Relaxed point defects in Sr2LaGaO5 (Pna21)

Each is one defect in a periodic cell, named by the atoms that it adds and removes. Nearby atoms may have rearranged, and its site needn't be the most stable one. Unless it was free, the lattice is the bulk crystal's, which may come from another functional.

One interstitial La atom (Ga8La9O40Sr16, charge +2, atomic moments summing to 0.7 μB), loosely relaxed in r2SCAN:
73
Lattice="0 6.9254 -6.9307 0 -6.9254 -6.9307 -11.2839 0 0" pbc="T T T"
O -1.499 0.643 -13.116
O -9.704 0.969 -12.763
La -5.658 0.498 -12.604
O -7.249 -0.99 -11.669
Sr -11.242 -0.566 -11.71
O -3.999 -0.422 -11.209
Ga -8.433 -1.785 -10.503
Sr -8.546 1.659 -10.517
O -0.371 1.89 -10.473
Ga -2.78 -1.514 -10.42
O -6.044 1.516 -10.377
Sr -2.966 1.654 -10.237
O -9.595 -0.598 -9.74
O -7.217 -2.596 -9.376
O -4.072 -2.47 -9.42
O -4.19 4.003 -9.366
O -1.499 -0.959 -9.249
O -7.195 4.456 -9.222
La -11.126 -2.946 -9.095
La -5.691 -0.536 -9.136
La -11.264 3.987 -9.137
Sr -11.156 0.57 -8.371
O -9.582 -4.528 -8.274
Sr -5.699 -4.019 -8.162
O -9.524 2.564 -8.212
Sr -5.752 2.822 -8.182
O -4.004 0.804 -7.972
O -1.698 -3.897 -7.702
O -7.263 0.493 -7.665
O -1.636 2.928 -7.698
Sr -2.882 -1.719 -7.059
Ga -8.461 -5.317 -7.024
O -10.525 -1.936 -7.041
Sr -8.047 -1.946 -7.017
O -5.474 -1.695 -6.956
Ga -8.421 1.75 -6.97
O -10.918 5.002 -6.96
Sr -8.335 5.091 -6.956
Sr -2.702 5.231 -6.984
Ga -2.734 1.667 -6.937
O -5.207 5.302 -6.866
Ga -2.799 -5.182 -6.836
O -1.318 0.535 -6.381
O -7.224 -4.239 -6.166
O -7.198 2.801 -6.07
O -9.669 1.181 -5.744
La -0.076 2.975 -5.65
O -3.968 -4.461 -5.637
La -0.063 -4.106 -5.625
La -5.627 0.389 -5.613
O -3.71 2.081 -5.417
La -10.706 -0.755 -5.133
O -1.383 -2.062 -4.932
Sr -5.56 3.916 -4.768
O -7.447 -0.879 -4.712
O -1.759 4.416 -4.652
Sr -5.662 -3.069 -4.647
O -4.109 -1.066 -4.368
O -9.601 -2.985 -4.311
Sr -2.187 0.243 -4.247
O -9.696 3.95 -4.25
Ga -2.758 -2.336 -3.469
Sr -8.357 1.703 -3.51
O -0.604 1.911 -3.454
Ga -8.415 -1.803 -3.442
O -5.811 1.515 -3.44
Sr -2.997 2.51 -2.952
O -9.759 -0.696 -2.809
O -1.733 -1.152 -2.291
La -5.452 -0.647 -2.129
Sr -11.282 0.432 -1.32
O -3.951 0.978 -1.136
O -7.258 0.411 -0.855

One interstitial Ga atom (Ga9La8O40Sr16, charge +3), loosely relaxed in r2SCAN:
73
Lattice="0 6.9254 -6.9307 0 -6.9254 -6.9307 -11.2839 0 0" pbc="T T T"
O -1.784 0.284 -13.393
La -5.673 0.556 -12.562
Sr -10.602 -0.676 -11.817
O -1.537 -1.933 -11.567
Ga -2.019 -0.045 -11.641
O -7.429 -0.72 -11.506
O -3.735 -0.397 -11.001
O -0.95 1.117 -10.754
O -5.835 1.687 -10.374
Sr -8.347 1.767 -10.406
Ga -8.399 -1.782 -10.316
Ga -2.796 -1.907 -10.131
Sr -3.169 2.172 -10.136
O -4.051 -3.083 -9.732
O -9.697 -0.799 -9.44
O -4.071 4.348 -9.369
O -7.087 -2.474 -9.292
O -7.252 4.474 -9.277
La -5.577 -0.461 -9.083
La -11.205 -2.905 -9.035
La -11.168 4.135 -8.995
O -1.749 -1.274 -8.81
O -9.69 2.393 -8.31
O -9.498 -4.31 -8.243
Sr -5.633 -3.961 -8.156
Sr -0.125 0.453 -8.225
Sr -5.715 3.007 -8.121
O -4.071 1.002 -8.022
O -7.292 0.527 -7.784
O -1.629 2.894 -7.832
O -1.505 -4.091 -7.582
Sr -2.94 5.069 -7.149
Ga -2.859 -5.203 -7.05
Ga -8.426 -5.12 -6.986
Sr -8.362 -1.768 -7.009
O -5.282 -1.58 -6.999
Ga -8.536 1.704 -7.027
O -10.68 5.004 -6.984
Ga -2.814 1.748 -6.904
Sr -8.148 5.129 -6.95
O -10.889 -1.946 -6.764
O -5.407 5.395 -6.789
Sr -2.779 -1.74 -6.667
O -7.296 2.794 -6.181
O -7.205 -4.091 -6.075
O -1.604 0.664 -6.069
O -9.71 -5.705 -5.813
O -3.974 -4.49 -5.766
O -9.764 1.091 -5.791
O -3.95 2.623 -5.756
La -5.691 0.522 -5.705
La -0.036 -3.924 -5.59
La -0.026 2.936 -5.595
O -7.352 -0.938 -4.753
Sr -5.645 -2.902 -4.738
Sr -11.272 -0.489 -4.716
Sr -5.699 3.889 -4.674
O -1.694 -2.717 -4.415
O -4.005 -0.604 -4.387
O -9.566 3.986 -4.282
O -9.71 -3.027 -4.081
Sr -8.539 1.709 -3.557
Ga -8.486 -1.727 -3.517
O -6.023 1.512 -3.549
Sr -2.978 1.634 -3.536
O -0.495 2.099 -3.505
Ga -2.809 -1.629 -3.417
O -9.672 -0.547 -2.746
O -1.546 -0.847 -2.367
La -5.678 -0.468 -2.225
Sr -11.244 0.609 -1.309
O -4.051 0.924 -1.264
O -7.245 0.552 -0.746

One interstitial Ga atom (Ga9La8O40Sr16, charge +1), loosely relaxed in r2SCAN:
73
Lattice="0 6.9254 -6.9307 0 -6.9254 -6.9307 -11.2839 0 0" pbc="T T T"
O -1.981 0.569 -13.016
O -9.746 0.867 -12.835
La -6.014 0.882 -12.431
Ga -3.343 -0.558 -12.218
O -7.315 -0.956 -11.687
Sr -0.101 -0.535 -11.655
O -4.31 0.362 -10.956
Ga -8.466 -1.775 -10.486
O -0.217 1.843 -10.498
Ga -2.665 -1.906 -10.448
Sr -8.845 1.583 -10.403
O -6.465 1.856 -10.385
Sr -2.7 1.954 -10.223
O -9.747 -0.711 -9.686
O -4.153 -2.522 -9.559
O -3.958 4.116 -9.486
O -7.265 -2.415 -9.264
La -11.195 -2.999 -9.158
O -1.569 -1.039 -9.214
La -11.169 3.934 -9.154
La -5.664 -0.487 -9.127
O -7.091 4.715 -9.092
Sr -5.763 2.886 -8.331
O -9.657 -4.437 -8.19
Sr -5.666 -3.872 -8.223
Sr -11.268 0.386 -8.115
O -9.603 2.595 -8.115
O -4.083 0.872 -8.032
O -1.567 2.587 -7.914
O -1.522 -4.058 -7.689
O -7.283 0.549 -7.699
Sr -2.607 4.741 -7.395
Ga -2.94 -5.093 -7.085
Ga -8.518 -5.195 -7.006
Sr -2.835 -1.761 -7.027
Sr -8.515 5.23 -6.978
O -10.845 -1.906 -6.908
Sr -8.323 -1.72 -6.943
O -5.408 -1.519 -6.919
Ga -2.822 1.605 -6.926
Ga -8.428 1.777 -6.941
O -11.24 4.958 -6.899
O -4.645 5.969 -6.618
O -7.203 2.973 -6.272
O -7.362 -3.993 -6.213
O -4.212 -4.255 -6.064
O -1.653 0.523 -6.013
O -9.637 0.935 -5.834
O -3.933 2.606 -5.844
La -11.254 -3.928 -5.731
La -5.695 0.542 -5.692
La -11.225 2.815 -5.646
Sr -5.699 -2.834 -4.73
O -1.731 -2.696 -4.726
Sr -11.205 -0.586 -4.691
Sr -5.655 3.914 -4.689
O -7.369 -0.87 -4.642
O -4.085 -0.588 -4.307
O -9.592 3.909 -4.35
O -9.608 -2.936 -4.196
O -1.418 3.799 -4.161
Sr -2.655 1.645 -3.671
Ga -2.835 -1.743 -3.6
O -6.077 1.607 -3.546
O -0.067 1.599 -3.481
Ga -8.395 -1.758 -3.384
Sr -8.643 1.564 -3.45
O -1.562 -1.034 -2.476
O -9.676 -0.818 -2.439
La -5.522 -0.312 -2.166
O -3.861 1.205 -1.599
Sr -0.076 0.461 -1.255
O -7.259 0.563 -0.802

One interstitial Ga atom (Ga9La8O40Sr16, charge +2, atomic moments summing to 0.7 μB), loosely relaxed in r2SCAN:
73
Lattice="0 6.9254 -6.9307 0 -6.9254 -6.9307 -11.2839 0 0" pbc="T T T"
O -1.44 0.314 -13.451
La -5.571 0.549 -12.563
O -9.621 1.172 -12.634
Sr -10.801 -0.667 -11.846
Ga -2.275 0.069 -11.784
O -1.702 -1.886 -11.69
O -7.304 -0.726 -11.451
O -3.906 -0.52 -10.823
O -1.074 1.067 -10.733
Sr -8.35 1.709 -10.372
O -5.804 1.738 -10.415
Ga -8.413 -1.741 -10.343
Ga -2.78 -1.92 -10.144
Sr -3.182 2.196 -10.081
O -3.976 -3.153 -9.656
O -9.706 -0.728 -9.494
O -4.076 4.382 -9.388
O -7.14 -2.505 -9.291
O -7.275 4.5 -9.219
La -5.626 -0.449 -9.074
La -11.176 -2.893 -8.98
La -11.15 4.139 -9
O -1.709 -1.34 -8.806
Sr -0.186 0.487 -8.309
O -9.727 2.373 -8.292
O -9.502 -4.395 -8.228
Sr -5.622 -3.986 -8.143
Sr -5.719 3.033 -8.093
O -4.082 1.022 -8.015
O -7.311 0.599 -7.803
O -1.672 2.918 -7.848
O -1.496 -4.089 -7.549
Sr -2.885 5.17 -7.222
Ga -2.809 -5.264 -6.955
Sr -8.289 -1.777 -7.002
O -5.355 -1.535 -7.007
Ga -8.55 1.738 -7.002
O -10.646 4.96 -7.002
Ga -8.411 -5.136 -6.94
Ga -2.821 1.747 -6.886
Sr -8.136 5.169 -6.856
O -5.376 5.35 -6.782
O -10.797 -2.022 -6.749
Sr -2.853 -1.905 -6.729
O -7.234 -4.009 -6.107
O -1.548 0.707 -6.092
O -7.3 2.815 -6.13
O -4.063 -4.237 -6.006
La -5.683 0.53 -5.711
O -9.749 1.12 -5.741
O -3.976 2.532 -5.698
La -0.033 -4.016 -5.579
La -0.052 2.933 -5.609
Sr -11.255 -0.545 -4.797
Sr -5.668 -2.893 -4.734
O -7.345 -0.937 -4.728
Sr -5.629 3.919 -4.63
O -1.702 -2.76 -4.451
O -4.004 -0.615 -4.435
O -9.594 4.03 -4.289
O -9.704 -3.066 -4.05
Sr -8.498 1.746 -3.569
Ga -8.485 -1.742 -3.51
Ga -2.809 -1.642 -3.481
O -5.992 1.496 -3.505
Sr -2.954 1.609 -3.483
O -0.514 2.167 -3.497
O -9.679 -0.543 -2.8
O -1.534 -0.836 -2.461
La -5.686 -0.473 -2.196
Sr -11.222 0.65 -1.434
O -3.969 0.797 -1.197
O -7.201 0.548 -0.679

O in place of one Sr atom (Ga8La8O41Sr15, charge -2), loosely relaxed in r2SCAN:
72
Lattice="0 6.9254 -6.9307 0 -6.9254 -6.9307 -11.2839 0 0" pbc="T T T"
O -1.643 0.59 -13.042
La -5.64 0.507 -12.615
O -7.356 -0.83 -11.715
Sr -11.279 -0.496 -11.632
O -4.031 -0.567 -11.145
Sr -8.438 1.709 -10.465
Ga -8.427 -1.693 -10.448
Ga -2.778 -1.727 -10.405
O -5.894 1.556 -10.404
Sr -2.995 1.775 -10.419
O -0.456 1.901 -10.365
O -9.589 -0.469 -9.738
O -4.046 4.083 -9.653
O -3.936 -2.855 -9.52
O -7.062 -2.5 -9.536
O -1.49 -1.029 -9.299
O -7.239 4.374 -9.241
La -11.108 -3.016 -9.083
La -5.647 -0.502 -9.071
La -11.242 3.991 -9.091
O -9.467 -4.669 -8.449
Sr -5.685 -3.886 -8.152
Sr -11.188 0.506 -8.227
O -3.897 0.901 -8.191
Sr -5.604 2.967 -8.157
O -9.629 2.536 -8.11
O -7.1 0.777 -7.763
O -1.53 -4 -7.654
O -1.636 3.01 -7.664
O -10.033 -2.531 -7.082
Ga -8.454 -5.217 -7.019
Sr -2.656 -1.683 -6.995
Ga -2.79 1.73 -6.966
Sr -8.333 5.126 -6.963
O -5.245 5.314 -6.956
Ga -2.795 -5.159 -6.933
O -5.164 -1.538 -6.905
Ga -8.443 1.734 -6.928
O -10.867 5.047 -6.919
Sr -2.724 5.274 -6.937
O -11.217 -1.648 -6.838
O -1.561 0.603 -6.207
O -7.155 -4.383 -6.023
O -7.295 2.891 -6.037
O -9.77 -5.853 -5.868
O -4.005 -4.402 -5.767
O -4.055 2.408 -5.806
La -5.659 0.474 -5.658
O -9.68 1.097 -5.718
La -0.033 2.978 -5.63
La -0.027 -3.955 -5.541
Sr -5.698 -2.964 -4.753
O -1.714 4.413 -4.767
O -1.644 -2.476 -4.656
Sr -5.595 3.973 -4.707
Sr -11.277 -0.389 -4.639
O -7.181 -0.764 -4.37
O -3.966 -0.465 -4.226
O -9.689 4.034 -4.213
O -9.642 -3.038 -4.101
Sr -8.374 1.687 -3.58
Ga -8.455 -1.763 -3.473
Ga -2.814 -1.703 -3.47
O -5.839 1.638 -3.451
O -0.464 1.92 -3.488
Sr -2.996 1.814 -3.445
O -9.722 -0.701 -2.666
O -1.606 -1 -2.259
La -5.611 -0.506 -2.207
Sr -11.245 0.481 -1.213
O -3.98 0.95 -1.166
O -7.255 0.443 -0.832

O in place of one Sr atom (Ga8La8O41Sr15, charge -4), loosely relaxed in r2SCAN:
72
Lattice="0 6.9254 -6.9307 0 -6.9254 -6.9307 -11.2839 0 0" pbc="T T T"
O -1.751 0.446 -13.149
O -9.771 1.007 -12.78
La -5.686 0.462 -12.568
O -7.417 -0.878 -11.753
Sr -0.106 -0.466 -11.72
O -4.099 -0.634 -11.168
Sr -8.388 1.8 -10.519
O -5.878 1.59 -10.37
O -0.431 1.915 -10.441
Ga -2.866 -1.735 -10.338
Ga -8.519 -1.618 -10.314
Sr -3.009 1.64 -10.302
O -10.28 -1.092 -9.803
O -7.194 -2.763 -9.599
O -4.012 4.014 -9.636
O -3.976 -2.95 -9.541
O -1.736 -0.878 -9.19
O -8.084 -0.126 -9.198
O -7.279 4.341 -9.21
La -11.28 -3.009 -9.149
La -11.252 3.895 -9.108
La -5.902 -0.473 -9.01
O -9.643 -4.457 -8.185
Sr -5.689 -3.87 -8.123
Sr -11.025 0.325 -8.141
O -3.964 0.899 -8.065
O -9.599 2.502 -8.114
Sr -5.581 3.026 -8.065
O -1.646 -4.069 -7.658
O -1.622 2.952 -7.686
O -6.782 0.981 -7.378
Ga -8.483 -5.212 -6.974
Sr -2.626 -1.641 -6.963
O -5.209 5.363 -6.983
Ga -2.874 -5.223 -6.913
O -11.211 -1.914 -6.918
Ga -2.768 1.709 -6.932
Ga -8.362 1.793 -6.899
O -10.929 4.997 -6.905
Sr -2.706 5.133 -6.868
Sr -8.429 5.164 -6.915
O -5.182 -1.645 -6.835
O -1.529 0.607 -6.158
O -7.39 3.123 -6.052
O -7.189 -4.392 -5.958
O -3.974 2.521 -5.77
O -4.016 -4.52 -5.663
La -11.267 -3.886 -5.671
O -9.596 1.038 -5.738
La -5.52 0.43 -5.576
La -11.242 2.925 -5.608
Sr -5.655 -3.009 -4.698
Sr -11.189 -0.49 -4.724
Sr -5.669 3.989 -4.655
O -1.591 -2.48 -4.637
O -1.654 4.363 -4.575
O -7.107 -0.825 -4.339
O -9.622 3.869 -4.291
O -9.658 -2.903 -4.212
O -3.875 -0.49 -4.128
O -5.842 1.602 -3.48
O -0.451 1.78 -3.478
Sr -8.372 1.864 -3.476
Ga -2.765 -1.772 -3.418
Ga -8.44 -1.721 -3.44
Sr -2.977 1.828 -3.435
O -9.703 -0.67 -2.62
O -1.601 -1.115 -2.161
La -5.624 -0.491 -2.196
Sr -0.022 0.466 -1.25
O -4.079 1.008 -1.193
O -7.31 0.53 -0.894

O in place of one Sr atom (Ga8La8O41Sr15, charge -1, atomic moments summing to 0.9 μB), loosely relaxed in r2SCAN:
72
Lattice="0 6.9254 -6.9307 0 -6.9254 -6.9307 -11.2839 0 0" pbc="T T T"
O -1.63 0.611 -13.047
O -9.758 1.041 -12.776
La -5.646 0.499 -12.621
O -7.35 -0.848 -11.705
Sr -11.272 -0.511 -11.645
O -4.002 -0.583 -11.166
Ga -8.441 -1.701 -10.442
Ga -2.776 -1.736 -10.377
O -5.866 1.547 -10.422
Sr -8.398 1.708 -10.427
Sr -3.045 1.781 -10.437
O -0.477 1.897 -10.39
O -9.608 -0.468 -9.753
O -4.038 4.072 -9.668
O -7.087 -2.549 -9.551
O -3.945 -2.856 -9.509
La -11.207 -3.098 -9.223
O -1.475 -1.095 -9.231
O -7.245 4.363 -9.248
La -5.669 -0.514 -9.085
La -11.253 4.013 -9.093
O -9.569 -4.581 -8.335
Sr -11.221 0.539 -8.283
O -3.897 0.878 -8.188
Sr -5.6 2.967 -8.16
Sr -5.684 -3.897 -8.146
O -9.66 2.564 -8.07
O -7.132 0.796 -7.816
O -1.638 3.004 -7.672
O -1.498 -3.944 -7.602
O -9.83 -2.376 -7.081
Ga -8.461 -5.214 -6.99
Sr -2.738 -1.682 -6.962
Ga -2.788 1.718 -6.972
Sr -8.317 5.13 -6.975
O -5.248 5.321 -6.966
Ga -2.787 -5.14 -6.94
O -5.214 -1.54 -6.92
Ga -8.452 1.729 -6.92
O -10.887 5.056 -6.915
Sr -2.73 5.275 -6.918
O -10.972 -1.674 -6.828
O -1.536 0.582 -6.244
O -7.151 -4.4 -6.003
O -7.288 2.87 -6.034
O -4.01 -4.376 -5.793
O -4.046 2.421 -5.818
La -5.687 0.485 -5.67
O -9.675 1.077 -5.696
La -0.011 2.97 -5.705
La -0.005 -4.019 -5.505
Sr -5.711 -2.958 -4.745
O -1.592 -2.439 -4.686
Sr -5.609 3.976 -4.702
O -1.654 4.392 -4.697
Sr -0.03 -0.343 -4.586
O -7.186 -0.748 -4.355
O -3.965 -0.495 -4.268
O -9.695 4.016 -4.226
O -9.646 -3.023 -4.117
Ga -8.46 -1.748 -3.464
Ga -2.808 -1.719 -3.492
O -5.829 1.623 -3.46
Sr -8.364 1.708 -3.533
Sr -3.06 1.801 -3.474
O -0.489 1.902 -3.472
O -9.728 -0.693 -2.64
O -1.611 -1.001 -2.27
La -5.606 -0.507 -2.205
Sr -11.258 0.465 -1.175
O -3.962 0.953 -1.174
O -7.29 0.482 -0.874

O in place of one Sr atom (Ga8La8O41Sr15, charge -3, atomic moments summing to 0.9 μB), loosely relaxed in r2SCAN:
72
Lattice="0 6.9254 -6.9307 0 -6.9254 -6.9307 -11.2839 0 0" pbc="T T T"
O -1.743 0.476 -13.126
O -9.78 1.027 -12.774
La -5.683 0.474 -12.557
Sr -0.112 -0.466 -11.718
O -7.446 -0.821 -11.647
O -4.099 -0.607 -11.112
Sr -8.453 1.732 -10.529
Ga -8.486 -1.723 -10.351
Ga -2.841 -1.737 -10.351
O -5.93 1.554 -10.352
O -0.413 1.925 -10.429
Sr -2.966 1.686 -10.334
O -10.099 -0.954 -9.838
O -7.118 -2.675 -9.562
O -4.027 4.029 -9.643
O -3.961 -2.928 -9.526
O -1.628 -0.935 -9.238
O -7.273 4.362 -9.202
La -11.243 -2.99 -9.129
La -11.251 3.917 -9.105
La -5.831 -0.502 -9.013
O -8.318 -0.118 -8.872
O -9.62 -4.449 -8.199
Sr -5.678 -3.895 -8.115
Sr -11.019 0.348 -8.123
O -3.928 0.866 -8.117
O -9.608 2.551 -8.085
Sr -5.591 3.005 -8.095
O -1.627 -4.076 -7.691
O -1.639 2.97 -7.69
O -6.831 0.937 -7.485
Ga -8.48 -5.215 -6.972
Sr -2.613 -1.647 -6.985
Ga -2.774 1.705 -6.951
Ga -2.865 -5.209 -6.921
O -11.194 -1.915 -6.948
O -5.185 -1.607 -6.879
Ga -8.384 1.77 -6.907
O -10.91 5.012 -6.894
Sr -8.401 5.136 -6.911
Sr -2.717 5.165 -6.909
O -5.244 5.347 -6.938
O -1.522 0.618 -6.172
O -7.182 -4.402 -5.957
O -7.354 3.04 -6.023
O -4.002 2.47 -5.786
O -4.033 -4.505 -5.687
La -11.268 -3.885 -5.673
O -9.619 1.038 -5.739
La -5.568 0.453 -5.582
La -11.266 2.926 -5.618
Sr -5.678 -2.993 -4.713
O -1.615 -2.488 -4.664
Sr -11.205 -0.493 -4.726
Sr -5.632 3.964 -4.659
O -1.675 4.371 -4.631
O -7.127 -0.807 -4.342
O -9.645 -2.934 -4.202
O -3.912 -0.487 -4.159
O -9.615 3.843 -4.239
O -5.858 1.607 -3.456
Sr -8.405 1.762 -3.484
O -0.443 1.825 -3.476
Ga -2.785 -1.76 -3.449
Ga -8.445 -1.73 -3.441
Sr -2.963 1.812 -3.426
O -9.709 -0.654 -2.652
O -1.605 -1.086 -2.207
La -5.636 -0.498 -2.185
Sr -0.015 0.475 -1.252
O -4.066 0.975 -1.181
O -7.323 0.498 -0.871

O in place of one La atom (Ga8La7O41Sr16, charge -1, atomic moments summing to 1.8 μB), loosely relaxed in r2SCAN:
72
Lattice="0 6.9254 -6.9307 0 -6.9254 -6.9307 -11.2839 0 0" pbc="T T T"
O -1.756 0.408 -13.117
O -9.534 0.68 -12.851
La -5.611 0.491 -12.581
Sr -0.054 -0.323 -11.618
O -7.236 -0.911 -11.508
O -3.933 -0.429 -11.054
Sr -8.645 1.73 -10.607
Sr -2.88 1.902 -10.489
Ga -8.457 -1.745 -10.37
O -6.048 1.633 -10.418
Ga -2.788 -1.719 -10.341
O -0.462 1.681 -10.181
O -4.076 -2.843 -9.645
O -9.728 -0.736 -9.514
O -4.039 4.148 -9.515
La -0.02 3.814 -9.371
La -0.003 -3.133 -9.274
O -7.205 -2.457 -9.218
La -5.604 -0.473 -9.143
O -7.231 4.567 -9.12
O -1.575 -1.24 -9.022
O -9.526 -4.351 -8.261
Sr -5.642 -3.976 -8.169
Sr -0.046 0.476 -8.167
O -9.635 2.489 -8.216
O -4.029 0.965 -8.146
Sr -5.666 2.989 -8.148
O -1.732 -4.139 -8.002
O -7.246 0.479 -7.685
O -1.617 2.869 -7.657
Ga -8.482 -5.183 -6.98
Ga -2.785 -5.241 -6.955
Ga -8.486 1.688 -7.014
O -10.915 4.983 -7.014
Sr -2.698 5.167 -6.971
Sr -8.144 -1.812 -6.907
O -5.32 -1.61 -6.912
Ga -2.814 1.64 -6.927
Sr -8.41 5.267 -6.873
Sr -2.801 -1.914 -6.843
O -5.24 5.35 -6.83
O -10.797 -1.922 -6.74
O -0.133 -2.95 -6.306
O -1.681 0.387 -6.19
O -7.299 -4.056 -6.103
O -7.287 2.792 -6.134
O -9.741 0.928 -5.871
O -4.001 -4.38 -5.831
La -11.257 3.046 -5.795
O -4 2.424 -5.734
La -5.648 0.512 -5.649
Sr -5.669 -3.004 -4.653
Sr -5.663 3.916 -4.702
O -7.259 -0.931 -4.633
O -1.592 4.441 -4.618
O -1.706 -2.579 -4.532
Sr -0.068 -0.391 -4.529
O -9.598 3.986 -4.314
O -4.048 -0.491 -4.21
O -9.599 -2.909 -4.116
Sr -8.529 1.696 -3.562
O -0.373 1.904 -3.602
O -6.013 1.588 -3.485
Ga -8.456 -1.677 -3.401
Ga -2.84 -1.647 -3.42
Sr -2.942 1.805 -3.403
O -9.595 -0.428 -2.672
O -1.572 -0.899 -2.317
La -5.634 -0.489 -2.165
O -4.043 0.919 -1.18
Sr -11.233 0.482 -1.075
O -7.161 0.596 -0.743

O in place of one La atom (Ga8La7O41Sr16, charge -3), loosely relaxed in r2SCAN:
72
Lattice="0 6.9254 -6.9307 0 -6.9254 -6.9307 -11.2839 0 0" pbc="T T T"
O -1.764 0.39 -13.162
O -9.532 0.614 -12.873
La -5.597 0.466 -12.596
Sr -0.076 -0.324 -11.615
O -7.156 -0.954 -11.517
O -3.949 -0.39 -11.042
Sr -8.652 1.748 -10.644
Sr -2.881 1.946 -10.488
Ga -8.46 -1.657 -10.367
Ga -2.818 -1.71 -10.353
O -6.068 1.64 -10.39
O -0.498 1.744 -10.238
O -9.618 -0.396 -9.761
O -4.139 -2.798 -9.653
O -4.137 4.188 -9.511
La -0.038 3.828 -9.366
O -7.262 -2.396 -9.157
O -1.586 -1.169 -9.099
La -5.609 -0.47 -9.117
O -7.276 4.56 -9.053
La -11.272 -3.084 -8.998
O -9.479 -4.466 -8.283
O -9.59 2.483 -8.277
Sr -5.657 -3.985 -8.196
Sr -0.019 0.522 -8.204
O -4.05 0.994 -8.155
O -1.864 -4.203 -8.106
Sr -5.685 2.985 -8.13
O -1.626 2.851 -7.654
O -7.225 0.474 -7.605
O -10.441 -1.548 -7.206
Ga -8.471 -5.257 -6.981
Ga -2.817 -5.28 -6.985
Ga -8.485 1.71 -7.019
O -10.927 4.944 -7.029
Sr -2.689 5.139 -6.977
O -5.283 -1.617 -6.877
Ga -2.817 1.617 -6.926
Sr -2.665 -1.998 -6.812
Sr -8.122 -1.889 -6.816
Sr -8.45 5.222 -6.814
O -5.208 5.313 -6.808
O -0.176 -2.47 -6.666
O -1.677 0.382 -6.187
O -7.273 -4.143 -6.093
O -7.306 2.847 -6.149
O -4.001 -4.408 -5.833
O -9.732 1.066 -5.814
O -4.008 2.388 -5.722
La -0.017 3.036 -5.66
La -5.637 0.492 -5.623
Sr -11.223 -0.703 -4.846
Sr -5.639 -3.032 -4.667
Sr -5.67 3.893 -4.702
O -1.701 4.428 -4.675
O -7.2 -0.98 -4.571
O -1.794 -2.65 -4.445
O -9.612 4.064 -4.267
O -9.583 -2.891 -4.164
O -4.035 -0.444 -4.164
Sr -8.639 1.707 -3.581
O -0.326 1.931 -3.562
O -6.096 1.6 -3.48
Ga -8.455 -1.697 -3.371
Ga -2.861 -1.649 -3.389
Sr -2.829 1.78 -3.398
O -9.651 -0.455 -2.755
O -1.624 -0.933 -2.244
La -5.657 -0.517 -2.174
Sr -11.246 0.453 -1.144
O -4.13 0.886 -1.149
O -7.162 0.507 -0.721

O in place of one La atom (Ga8La7O41Sr16, charge -5), loosely relaxed in r2SCAN:
72
Lattice="0 6.9254 -6.9307 0 -6.9254 -6.9307 -11.2839 0 0" pbc="T T T"
O -1.925 0.382 -13.122
La -5.976 0.526 -12.572
O -8.634 0.48 -12.478
Sr -11.06 0.215 -11.9
O -6.971 -1.175 -11.372
O -3.992 -0.507 -11.144
Sr -3.029 1.795 -10.639
Sr -8.483 1.938 -10.458
O -6.035 1.631 -10.417
Ga -2.813 -1.726 -10.335
Ga -8.454 -1.583 -10.292
O -0.657 1.787 -10.18
O -9.544 -0.21 -9.789
O -4.156 4.073 -9.675
O -4.196 -2.721 -9.508
La -0.132 3.772 -9.343
O -7.285 4.439 -9.18
O -1.531 -1.282 -9.127
La -5.567 -0.473 -9.133
O -7.253 -2.02 -8.928
La -11.063 -3.286 -8.569
O -8.806 -4.071 -8.467
O -3.885 1.031 -8.335
Sr -5.976 -3.986 -8.248
Sr -11.281 0.415 -8.215
O -9.646 2.602 -8.203
Sr -5.641 2.969 -8.156
O -1.925 -4.146 -8.009
O -7.167 0.683 -7.612
O -1.526 2.928 -7.496
O -10.669 -1.662 -7.053
Ga -2.951 -5.268 -6.98
Sr -2.738 -1.952 -6.958
Ga -2.767 1.644 -6.996
Ga -8.498 1.82 -6.98
Ga -8.673 -5.149 -6.921
O -5.314 5.345 -6.95
O -10.56 -4.999 -6.77
Sr -8.314 -1.807 -6.77
O -5.204 -1.482 -6.763
Sr -2.799 5.128 -6.831
O -10.892 5.155 -6.75
Sr -8.415 5.23 -6.841
O -1.74 0.34 -6.24
O -7.35 2.994 -6.137
O -7.329 -4.044 -6.034
O -4.097 2.397 -5.933
O -4.155 -4.434 -5.845
O -9.741 1.097 -5.817
La -5.643 0.529 -5.606
La -11.282 3.165 -5.485
Sr -11.268 -0.665 -4.88
Sr -5.544 3.922 -4.753
Sr -5.683 -2.955 -4.721
O -1.779 -2.497 -4.663
O -2.013 4.116 -4.669
O -7.296 -0.865 -4.537
O -9.684 -2.853 -4.141
O -4.028 -0.356 -4.078
O -9.598 4.053 -4.069
Sr -8.589 1.639 -3.57
O -6.074 1.726 -3.555
Ga -2.906 -1.701 -3.481
O -0.354 1.804 -3.47
Ga -8.514 -1.688 -3.365
Sr -2.893 1.957 -3.356
O -9.695 -0.484 -2.669
La -5.667 -0.503 -2.17
O -1.748 -1.238 -2.141
Sr -0.218 0.331 -1.303
O -4.169 0.976 -1.272
O -7.233 0.605 -0.894
